Relaxed structures from a DFT study of these cases:
- a Si dangling bond (backed by three O) with added H near the interface of SiO2 on Si(001)
- a Si dangling bond (backed by three O) near the interface of SiO2 on Si(001)

They can include metastable forms and reference structures, such as a clean host or a free molecule. Learned potentials proposed many of the starting structures, and made any amorphous part.

A periodic cell (H7O86Si166, net moment 1 μB), relaxed in r2SCAN:
259
Lattice="12.1738 0 0 0 12.1738 0 -0.3008 0.1299 29.8115" pbc="T T T"
O 0.969 8.328 0.002
O 5.975 6.071 0.104
Si 9.361 11.252 0.11
O 3.812 1.39 0.214
Si 2.464 8.951 0.406
Si 2.262 0.925 0.541
O 10.42 10.092 0.478
Si 4.486 5.553 0.64
Si 11.73 7.679 0.633
Si 7.117 10.568 0.629
Si 5.291 1.923 0.701
Si 11.91 3.911 0.732
Si 7.462 6.619 0.673
Si 9.562 3.286 0.894
O 9.879 0.308 1.012
Si 2.324 10.984 1.683
Si 3.52 7.342 1.826
Si 6.115 0.081 1.926
Si 7.205 8.591 1.933
Si 10.909 9.434 1.924
Si 1.117 2.436 1.95
Si 8.415 4.967 2.037
Si 12.103 5.87 1.984
Si 4.823 3.738 2.073
Si 9.663 1.396 2.219
Si 4.175 11.562 3.149
Si 5.327 8.011 3.243
Si 0.516 10.419 3.166
Si 2.92 3.142 3.318
Si 1.766 6.643 3.261
Si 9.041 9.095 3.332
Si 7.806 0.691 3.436
Si 6.644 4.286 3.413
Si 10.249 5.557 3.388
Si 11.582 1.784 3.451
Si 1.124 8.551 4.545
Si 3.545 1.222 4.565
Si 5.993 6.181 4.645
Si 4.752 9.806 4.632
Si 10.876 3.681 4.696
Si 2.364 4.919 4.725
Si 8.442 10.963 4.672
Si -0.049 12.112 4.725
Si 7.205 2.483 4.791
Si 9.652 7.345 4.762
Si 1.779 0.611 6.021
Si 5.331 1.837 6.024
Si 4.201 5.531 6.043
Si 11.521 7.973 6.023
Si 2.929 9.159 5.976
Si 6.594 10.371 6.015
Si 9.064 3.075 6.082
Si 0.52 4.308 6.05
Si 7.8 6.738 6.063
Si 10.26 11.559 6.05
Si 9.667 1.231 7.402
Si 1.141 2.457 7.372
Si 4.774 3.679 7.386
Si 8.427 4.905 7.417
Si -0.075 6.138 7.395
Si 3.565 7.356 7.382
Si 7.203 8.562 7.413
Si 10.877 9.758 7.423
Si 2.355 10.968 7.385
Si 5.984 12.197 7.383
Si 7.82 0.641 8.739
Si 11.492 1.859 8.749
Si 2.954 3.081 8.745
Si 6.597 4.275 8.763
Si 10.267 5.525 8.754
Si 1.75 6.729 8.753
Si 5.386 7.941 8.772
Si 9.04 9.147 8.777
Si 0.528 10.396 8.763
Si 4.169 11.575 8.753
Si -0.079 0.055 10.123
Si 3.558 1.248 10.097
Si 7.229 2.461 10.119
Si 10.893 3.695 10.112
Si 2.368 4.902 10.118
Si 5.983 6.096 10.138
Si 9.633 7.307 10.141
Si 1.119 8.551 10.099
Si 4.781 9.768 10.123
Si 8.431 11 10.107
Si 1.742 0.663 11.489
Si 5.387 1.848 11.453
Si 9.058 3.106 11.473
Si 0.563 4.28 11.479
Si 4.165 5.498 11.527
Si 7.81 6.681 11.515
Si 11.475 7.928 11.465
Si 2.944 9.14 11.45
Si 6.606 10.398 11.47
Si 10.254 11.628 11.463
Si 9.675 1.3 12.829
Si -0.039 6.104 12.819
Si 7.183 8.551 12.797
Si 10.827 9.769 12.776
Si 2.328 10.963 12.777
Si 5.99 12.226 12.836
Si 1.182 2.486 12.899
Si 4.803 3.64 12.857
Si 8.441 4.867 12.926
Si 3.527 7.35 12.863
Si 8.985 9.199 14.13
Si 0.495 10.327 14.099
Si 4.136 11.555 14.142
Si 7.824 0.75 14.169
Si 11.491 1.905 14.22
Si 10.351 5.514 14.196
Si 5.368 7.981 14.177
Si 3.046 3.014 14.296
Si 6.574 4.228 14.289
Si 1.732 6.699 14.261
Si 9.716 7.404 15.45
Si 8.364 11.068 15.447
Si -0.105 12.156 15.428
Si 5.972 6.166 15.503
Si 3.586 1.104 15.639
Si 10.92 3.714 15.647
Si 2.501 4.893 15.613
Si 1.046 8.549 15.57
Si 4.769 9.785 15.564
Si 7.148 2.394 15.759
Si 7.939 6.593 16.666
Si 10.274 11.444 16.732
Si 1.769 0.108 16.82
Si 2.825 9.357 16.834
Si 6.437 10.93 16.792
Si 8.887 3.556 16.901
Si 0.678 4.327 16.938
Si 11.247 8.468 16.902
Si 5.535 1.052 17.01
Si 4.301 5.576 17.031
O 8.287 5.066 17.147
O 10.727 9.963 17.27
O 2.317 10.827 17.338
O 0.397 5.787 17.606
H 4.791 4.352 17.735
H 10.029 0.159 17.9
O 7.84 7.625 17.927
O 1.254 0.771 18.216
O 1.036 3.359 18.207
O 3.06 8.428 18.179
O 6.885 10.163 18.189
O 9.235 3.106 18.441
O 11.348 7.852 18.412
Si 4.136 7.305 18.669
Si 7.023 8.679 18.83
Si 11.71 6.349 18.851
O 10.367 5.477 18.995
O 5.529 8.082 18.979
Si 1.58 2.1 19.059
Si 4.606 1.354 19.21
O 3.192 2.193 19.247
Si 9.669 4.157 19.607
O 4.333 12.027 19.811
O 3.706 6.721 20.148
O 5.615 2.149 20.201
O 0.422 6.325 20.182
O 7.829 8.816 20.221
O 8.396 4.644 20.446
O 0.787 1.987 20.467
O 10.766 3.433 20.51
H 2.135 11.009 20.583
O 6.06 5.723 20.803
O 10.583 0.886 21.136
O 7.995 1.479 21.075
H 2.4 7.971 21.107
O 8.713 11.153 21.125
Si 3.463 11.395 21.053
Si 11.534 2.208 21.196
Si 4.698 6.361 21.402
Si 6.548 2.037 21.517
Si 7.262 4.931 21.535
Si 8.121 9.706 21.541
Si 9.105 0.449 21.648
Si 0.537 6.933 21.671
O 4.208 10.104 21.684
H -0.151 10.583 21.704
O 1.713 8.034 21.779
O 6.725 3.523 22.134
O 11.313 7.634 22.061
O 3.342 0.357 22.205
O 5.063 7.706 22.207
O 3.995 5.249 22.336
O 6.723 9.831 22.331
O 9.199 9.041 22.524
O 5.86 1.075 22.637
O 0.78 5.664 22.646
Si 5.235 9.266 22.596
O 11.77 2.652 22.733
O 7.769 5.85 22.77
Si 4.334 1.138 23.209
O 3.898 2.687 23.171
O 9.961 4.577 23.206
Si 10.391 8.236 23.228
O 9.019 0.54 23.264
Si 3.871 4.232 23.591
Si 10.99 3.514 23.861
Si 8.947 5.656 23.865
O 9.731 7.043 24.114
Si 1.071 5.301 24.185
O 11.292 9.145 24.23
O 4.976 9.434 24.195
O 2.45 4.493 24.302
O 11.288 0.239 24.462
Si 9.838 0.936 24.591
O 4.243 0.451 24.681
O -0.102 4.326 24.747
O 5.04 4.51 24.685
O 10.084 2.524 24.757
O 1.136 6.666 25.032
O 1.691 11.996 24.959
O 4.8 7.052 25.13
O 8.378 5.112 25.267
Si 5.43 8.506 25.45
O 7.057 8.491 25.6
Si 0.215 12.16 25.605
Si 11.177 9.379 25.838
Si 3.082 12.276 25.757
O 9.051 0.442 25.89
Si 4.94 5.621 25.861
O 9.582 9.429 26.094
O -0.248 10.753 26.301
Si 1.114 7.376 26.481
O 2.257 8.522 26.503
O 0.309 1.321 26.563
O 11.86 8.137 26.642
Si 8.067 9.263 26.616
O 2.906 1.395 26.728
Si 7.742 5.074 26.744
O 3.306 11.005 26.725
O 3.669 5.257 26.769
O 6.274 5.747 26.754
O 7.446 10.748 26.815
O 4.816 8.973 26.879
O 7.45 3.551 27.184
Si 8.269 12.092 27.181
Si 3.32 9.48 27.254
Si 1.554 1.929 27.455
O 1.746 3.55 27.614
O 1.377 6.208 27.594
O 7.262 1.033 27.757
Si 2.47 5.008 27.814
O 8.728 5.872 27.759
O 8.166 8.468 28.019
Si 7.279 2.514 28.403
O 9.319 11.728 28.356
Si 8.736 7.151 28.79
O 3.018 9.386 28.844
O 1.269 1.211 28.882
H -0.163 4.28 29.135
O 5.888 2.612 29.243
H 6.028 10.481 29.198
O 8.557 2.794 29.347
O 3.155 5.155 29.278
O 10.266 7.423 29.321

A periodic cell (H7O86Si166, charge +1), relaxed in r2SCAN:
259
Lattice="12.1738 0 0 0 12.1738 0 -0.3008 0.1299 29.8115" pbc="T T T"
O 5.973 6.07 0.101
Si 9.35 11.242 0.137
O 3.802 1.393 0.182
Si 2.459 8.944 0.425
Si 2.258 0.919 0.54
O 10.424 10.096 0.492
Si 4.487 5.553 0.648
Si 11.726 7.685 0.641
Si 7.106 10.561 0.644
Si 5.283 1.916 0.687
Si 11.904 3.912 0.73
Si 7.454 6.614 0.694
Si 9.559 3.287 0.894
O 9.868 0.321 0.998
Si 2.321 10.981 1.688
Si 3.516 7.335 1.837
Si 6.106 0.082 1.927
Si 1.113 2.434 1.943
Si 7.2 8.586 1.948
Si 10.911 9.433 1.94
Si 8.411 4.96 2.043
Si 12.097 5.869 1.982
Si 4.822 3.729 2.066
Si 9.657 1.399 2.22
Si 0.516 10.418 3.175
Si 4.17 11.561 3.154
Si 2.918 3.136 3.313
Si 1.759 6.638 3.266
Si 5.322 8.007 3.253
Si 9.04 9.092 3.341
Si 7.801 0.69 3.435
Si 11.58 1.781 3.447
Si 6.639 4.278 3.415
Si 10.246 5.554 3.391
Si 3.542 1.221 4.567
Si 5.99 6.174 4.648
Si 1.124 8.548 4.55
Si 4.748 9.804 4.637
Si 10.876 3.677 4.696
Si 2.362 4.913 4.724
Si 8.439 10.963 4.673
Si 12.123 12.113 4.728
Si 7.202 2.479 4.795
Si 9.65 7.34 4.767
Si 1.778 0.61 6.024
Si 5.329 1.833 6.026
Si 4.198 5.526 6.043
Si 11.52 7.97 6.025
Si 2.927 9.155 5.98
Si 6.593 10.369 6.016
Si 9.064 3.072 6.082
Si 0.519 4.304 6.051
Si 7.798 6.733 6.064
Si 10.258 11.558 6.051
Si 9.667 1.229 7.403
Si 1.141 2.455 7.374
Si 4.774 3.676 7.387
Si 8.428 4.902 7.418
Si -0.074 6.134 7.395
Si 3.565 7.352 7.383
Si 7.203 8.559 7.413
Si 10.876 9.756 7.422
Si 2.354 10.966 7.386
Si 5.983 12.194 7.384
Si 7.82 0.638 8.738
Si 11.492 1.857 8.749
Si 2.954 3.078 8.745
Si 6.598 4.271 8.762
Si 10.269 5.522 8.752
Si 1.751 6.726 8.753
Si 5.386 7.938 8.772
Si 9.04 9.145 8.776
Si 0.528 10.394 8.763
Si 4.169 11.572 8.753
Si -0.077 0.053 10.122
Si 3.559 1.246 10.096
Si 7.231 2.458 10.118
Si 10.896 3.693 10.11
Si 2.371 4.899 10.117
Si 5.985 6.093 10.136
Si 9.636 7.305 10.139
Si 1.121 8.549 10.098
Si 4.782 9.765 10.122
Si 8.432 10.998 10.105
Si 2.946 9.137 11.449
Si 1.744 0.66 11.487
Si 5.389 1.845 11.45
Si 9.061 3.103 11.47
Si 0.566 4.277 11.477
Si 4.168 5.495 11.525
Si 7.813 6.679 11.512
Si 11.477 7.926 11.463
Si 6.608 10.396 11.466
Si 10.256 11.626 11.461
Si 9.68 1.299 12.827
Si -0.034 6.102 12.815
Si 7.185 8.549 12.793
Si 10.829 9.767 12.773
Si 2.331 10.961 12.775
Si 5.994 12.223 12.833
Si 1.185 2.484 12.896
Si 4.807 3.638 12.853
Si 8.446 4.865 12.922
Si 3.531 7.348 12.862
Si 8.987 9.197 14.125
Si 0.497 10.326 14.095
Si 4.141 11.55 14.139
Si 7.829 0.748 14.165
Si 11.497 1.904 14.218
Si 10.356 5.512 14.193
Si 5.374 7.978 14.175
Si 3.05 3.011 14.289
Si 6.58 4.225 14.283
Si 1.734 6.698 14.257
Si 9.719 7.402 15.443
Si 8.368 11.067 15.441
Si -0.099 12.155 15.427
Si 5.981 6.161 15.499
Si 3.591 1.103 15.634
Si 10.929 3.715 15.645
Si 2.507 4.89 15.604
Si 1.048 8.548 15.567
Si 4.773 9.781 15.562
Si 7.157 2.396 15.753
Si 7.948 6.585 16.662
Si 10.278 11.442 16.727
Si 1.777 0.104 16.813
Si 2.826 9.356 16.829
Si 6.443 10.928 16.784
Si 8.898 3.553 16.896
Si 0.69 4.328 16.935
Si 11.246 8.47 16.892
Si 5.545 1.052 16.998
Si 4.307 5.569 17.02
O 8.306 5.065 17.163
O 10.728 9.963 17.274
O 2.323 10.825 17.343
O 0.418 5.788 17.612
H 4.794 4.353 17.741
H 10.031 0.156 17.897
O 7.847 7.618 17.926
O 1.273 0.771 18.216
O 1.046 3.365 18.215
O 3.058 8.425 18.178
O 6.892 10.164 18.188
O 9.249 3.097 18.44
O 11.34 7.85 18.406
Si 4.138 7.301 18.649
Si 11.725 6.357 18.844
Si 7.021 8.675 18.812
Si 1.601 2.102 19.048
O 10.399 5.464 19.017
O 5.529 8.081 18.971
Si 4.626 1.36 19.196
O 3.209 2.196 19.259
Si 9.68 4.149 19.6
O 4.359 12.037 19.818
O 3.72 6.718 20.137
O 5.639 2.151 20.2
O 0.433 6.362 20.184
O 7.817 8.808 20.218
O 0.802 1.979 20.462
O 10.749 3.406 20.533
O 8.414 4.639 20.451
H 2.147 11.025 20.574
O 6.093 5.746 20.803
Si 3.479 11.399 21.041
O 8.022 1.511 21.118
H 2.457 7.958 21.104
O 8.7 11.153 21.114
O 10.615 0.851 21.164
Si 11.554 2.196 21.182
Si 4.715 6.365 21.384
Si 6.552 2.06 21.522
Si 7.285 4.946 21.534
Si 8.102 9.699 21.525
Si 9.111 0.443 21.614
Si 0.575 6.963 21.665
O 4.212 10.103 21.677
O 1.787 8.019 21.794
O 6.731 3.544 22.143
O 11.388 7.733 22.076
O 3.353 0.347 22.214
O 5.069 7.703 22.209
O 4.023 5.237 22.311
O 6.723 9.833 22.343
O 9.202 9.055 22.508
O 5.877 1.091 22.648
O 0.756 5.681 22.642
Si 5.23 9.263 22.592
O 11.794 2.614 22.736
O 7.815 5.859 22.769
Si 4.344 1.139 23.206
O 3.897 2.683 23.18
O 9.971 4.539 23.238
Si 10.401 8.267 23.211
O 9.076 0.473 23.262
Si 3.897 4.237 23.573
Si 11.047 3.513 23.853
Si 8.981 5.662 23.871
H 11.302 11.521 23.87
O 9.8 7.043 24.091
Si 1.099 5.324 24.17
O 11.229 9.271 24.227
O 4.962 9.432 24.192
O 2.476 4.521 24.28
O 11.334 0.152 24.426
Si 9.78 0.951 24.599
O 4.246 0.445 24.68
O -0.057 4.323 24.743
O 5.062 4.509 24.671
O 10.198 2.47 24.783
O 1.159 6.692 25.012
O 1.699 11.92 25.014
O 4.767 7.045 25.125
O 8.414 5.137 25.278
Si 5.406 8.494 25.442
O 7.035 8.48 25.599
Si 0.282 12.107 25.733
Si 3.12 12.268 25.779
O 9.133 0.375 25.91
Si 4.944 5.614 25.852
Si 11.127 9.346 25.866
O 9.547 9.386 26.12
O 11.855 10.746 26.345
Si 1.134 7.386 26.469
O 2.232 8.575 26.501
O 0.283 1.32 26.553
O 11.852 8.112 26.607
Si 8.021 9.245 26.638
O 2.878 1.41 26.696
O 6.281 5.77 26.731
Si 7.75 5.1 26.75
O 3.681 5.223 26.762
O 7.434 10.753 26.789
O 3.341 11.024 26.773
O 4.806 8.961 26.877
O 7.454 3.575 27.177
Si 8.268 12.073 27.201
Si 3.328 9.482 27.28
Si 1.554 1.948 27.468
O 1.732 3.56 27.606
O 1.402 6.22 27.572
O 7.289 1.062 27.692
Si 2.484 5.012 27.815
O 8.728 5.901 27.763
O 8.116 8.476 28.046
Si 7.283 2.527 28.393
O 9.307 11.7 28.368
Si 8.723 7.164 28.818
O 1.262 1.191 28.862
O 3.021 9.372 28.858
H -0.175 4.283 29.129
O 5.884 2.587 29.216
H 6.037 10.48 29.198
O 8.558 2.795 29.337
O 3.157 5.157 29.274
O 10.259 7.455 29.315
O 0.665 8.46 29.808

A periodic cell (H7O86Si166, charge +1), relaxed in r2SCAN:
259
Lattice="12.1738 0 0 0 12.1738 0 -0.3008 0.1299 29.8115" pbc="T T T"
O 5.98 6.073 0.083
Si 9.366 11.234 0.114
O 3.801 1.378 0.207
Si 2.466 8.939 0.417
Si 2.255 0.908 0.55
O 10.428 10.078 0.48
Si 4.497 5.551 0.638
Si 11.739 7.663 0.635
Si 7.119 10.564 0.629
Si 5.278 1.901 0.712
Si 11.911 3.901 0.727
Si 7.466 6.629 0.656
Si 9.562 3.28 0.885
O 9.883 0.311 0.982
Si 2.323 10.97 1.689
Si 3.525 7.331 1.829
Si 6.111 0.068 1.933
Si 1.116 2.428 1.948
Si 7.208 8.588 1.931
Si 10.916 9.418 1.927
Si 8.42 4.97 2.017
Si 12.11 5.856 1.984
Si 4.825 3.732 2.067
Si 9.664 1.387 2.206
Si 5.331 8.007 3.243
Si 0.516 10.408 3.171
Si 4.173 11.551 3.155
Si 2.921 3.138 3.313
Si 1.769 6.635 3.263
Si 9.045 9.088 3.331
Si 7.81 0.683 3.429
Si 11.58 1.777 3.445
Si 6.651 4.287 3.401
Si 10.249 5.552 3.382
Si 1.128 8.543 4.549
Si 3.547 1.219 4.562
Si 5.997 6.176 4.642
Si 4.754 9.798 4.635
Si 10.876 3.675 4.69
Si 2.367 4.912 4.726
Si 8.446 10.959 4.669
Si -0.048 12.107 4.723
Si 7.21 2.482 4.78
Si 9.654 7.338 4.761
Si 1.78 0.61 6.018
Si 5.336 1.837 6.016
Si 0.519 4.305 6.046
Si 4.204 5.529 6.04
Si 11.522 7.969 6.023
Si 2.931 9.154 5.978
Si 6.598 10.369 6.013
Si 10.262 11.556 6.05
Si 9.065 3.073 6.078
Si 7.802 6.735 6.061
Si 9.669 1.23 7.399
Si 1.141 2.456 7.369
Si 4.778 3.678 7.382
Si 8.429 4.903 7.415
Si -0.073 6.134 7.394
Si 3.569 7.353 7.382
Si 7.206 8.561 7.412
Si 10.879 9.756 7.422
Si 2.357 10.968 7.382
Si 5.987 12.198 7.378
Si 7.821 0.643 8.736
Si 11.492 1.861 8.746
Si 2.956 3.083 8.739
Si 4.172 11.579 8.748
Si 6.599 4.275 8.76
Si 10.268 5.525 8.751
Si 1.753 6.728 8.75
Si 5.389 7.943 8.771
Si 9.041 9.149 8.777
Si 0.53 10.398 8.761
Si -0.077 0.059 10.12
Si 3.561 1.252 10.093
Si 7.231 2.464 10.118
Si 10.895 3.697 10.11
Si 2.372 4.903 10.115
Si 5.986 6.097 10.136
Si 9.634 7.308 10.138
Si 1.123 8.553 10.095
Si 4.784 9.772 10.119
Si 8.432 11.004 10.105
Si 2.948 9.143 11.446
Si 1.745 0.67 11.483
Si 5.388 1.853 11.45
Si 9.058 3.111 11.472
Si 0.565 4.286 11.475
Si 4.169 5.501 11.525
Si 7.812 6.685 11.514
Si 11.476 7.933 11.459
Si 6.606 10.406 11.468
Si 10.255 11.637 11.46
Si 5.992 0.061 12.837
Si 9.677 1.31 12.831
Si -0.037 6.112 12.815
Si 7.18 8.556 12.792
Si 10.826 9.775 12.767
Si 2.331 10.97 12.769
Si 1.186 2.494 12.893
Si 4.808 3.645 12.857
Si 8.444 4.872 12.928
Si 3.531 7.354 12.861
Si 8.982 9.211 14.119
Si 0.495 10.338 14.085
Si 4.135 11.56 14.139
Si 7.824 0.763 14.173
Si 11.497 1.922 14.216
Si 10.353 5.527 14.196
Si 5.371 7.983 14.178
Si 3.049 3.023 14.292
Si 6.578 4.232 14.294
Si 1.733 6.707 14.256
Si 9.707 7.42 15.442
Si 8.361 11.075 15.441
Si -0.106 12.167 15.413
Si 5.976 6.169 15.508
Si 3.583 1.112 15.635
Si 10.935 3.733 15.65
Si 2.506 4.903 15.609
Si 1.046 8.563 15.558
Si 4.766 9.788 15.561
Si 7.159 2.408 15.773
Si 7.941 6.602 16.67
Si 10.272 11.464 16.718
Si 1.76 0.117 16.808
Si 2.817 9.372 16.83
Si 6.435 10.93 16.785
Si 8.91 3.576 16.907
Si 11.241 8.494 16.874
Si 5.536 1.048 17.001
Si 0.696 4.341 16.95
Si 4.298 5.591 17.033
O 8.326 5.09 17.177
O 10.728 9.986 17.264
O 2.315 10.842 17.342
O 0.442 5.801 17.64
H 4.779 4.373 17.755
H 10.028 0.181 17.885
O 7.821 7.625 17.942
O 1.231 0.78 18.204
O 1.054 3.375 18.227
O 3.041 8.45 18.184
O 6.872 10.169 18.195
O 9.287 3.139 18.449
O 11.338 7.878 18.389
Si 4.107 7.319 18.672
Si 6.997 8.682 18.826
Si 11.753 6.405 18.853
O 5.503 8.095 19.009
Si 1.579 2.095 19.055
O 10.444 5.507 19.092
Si 4.609 1.324 19.199
O 3.19 2.152 19.264
Si 9.699 4.179 19.624
O 4.349 11.997 19.833
O 3.676 6.718 20.146
O 5.617 2.124 20.193
O 0.504 6.515 20.177
O 7.807 8.824 20.23
O 8.41 4.67 20.444
O 0.788 1.983 20.47
O 10.752 3.428 20.561
H 2.079 11.096 20.566
O 6.065 5.746 20.788
Si 3.425 11.406 21.045
O 8.005 1.487 21.08
O 10.6 0.874 21.175
Si 11.546 2.203 21.209
O 8.716 11.156 21.161
Si 4.684 6.359 21.372
Si 6.547 2.037 21.506
Si 7.256 4.936 21.511
Si 8.028 9.747 21.526
Si 9.108 0.464 21.663
Si 0.433 6.989 21.695
H 2.152 8.524 21.711
O 4.031 10.037 21.698
O 11.092 7.513 22.011
O 6.715 3.53 22.108
O 1.311 8.293 22.119
O 3.352 0.343 22.223
O 5.034 7.701 22.206
O 4.005 5.237 22.314
O 6.601 9.913 22.253
O 5.87 1.084 22.642
O 0.767 5.723 22.631
O 9.047 9.06 22.601
Si 5.154 9.266 22.572
O 11.799 2.656 22.748
O 7.757 5.835 22.775
Si 4.346 1.137 23.213
O 3.888 2.68 23.178
O 9.961 4.574 23.227
Si 10.181 8.119 23.159
O 9.015 0.556 23.282
Si 3.881 4.231 23.572
H 0.038 9.096 23.698
Si 11.011 3.518 23.867
Si 8.894 5.588 23.892
O 11.329 9.056 24.126
Si 1.08 5.327 24.166
O 9.644 7.016 24.181
O 4.934 9.428 24.178
O 2.453 4.521 24.267
O 11.299 0.22 24.439
Si 9.852 0.943 24.598
O 4.258 0.445 24.685
O -0.093 4.364 24.737
O 5.042 4.506 24.672
O 10.126 2.523 24.776
O 1.706 11.977 24.947
O 1.142 6.705 25.005
O 4.772 7.042 25.116
O 8.34 5.036 25.282
Si 5.404 8.496 25.426
O 7.037 8.484 25.543
Si 0.233 12.178 25.581
Si 3.098 12.272 25.758
O 9.103 0.439 25.909
Si 4.93 5.612 25.852
O 9.581 9.392 25.88
Si 11.174 9.365 25.881
O -0.228 10.723 26.233
Si 1.136 7.358 26.485
O 2.233 8.541 26.507
Si 8.075 9.242 26.534
O 0.313 1.308 26.557
O 11.847 8.104 26.602
O 2.902 1.389 26.718
O 3.654 5.24 26.748
O 6.262 5.755 26.745
O 7.494 10.732 26.747
O 3.307 10.998 26.724
Si 7.711 5.04 26.769
O 4.809 8.962 26.862
O 7.392 3.526 27.196
Si 8.293 12.076 27.181
Si 3.325 9.478 27.267
Si 1.559 1.914 27.469
O 1.745 3.534 27.615
O 1.374 6.185 27.575
O 7.277 1.002 27.755
Si 2.477 4.986 27.817
O 8.72 5.839 27.755
O 8.277 8.449 27.913
O 9.333 11.669 28.344
Si 7.269 2.482 28.417
Si 8.756 7.137 28.77
O 3.025 9.372 28.847
O 1.266 1.18 28.878
H -0.163 4.276 29.129
O 5.879 2.566 29.246
H 6.051 10.475 29.183
O 8.558 2.785 29.333
O 3.164 5.156 29.267
O 10.285 7.405 29.301
O 0.673 8.445 29.795
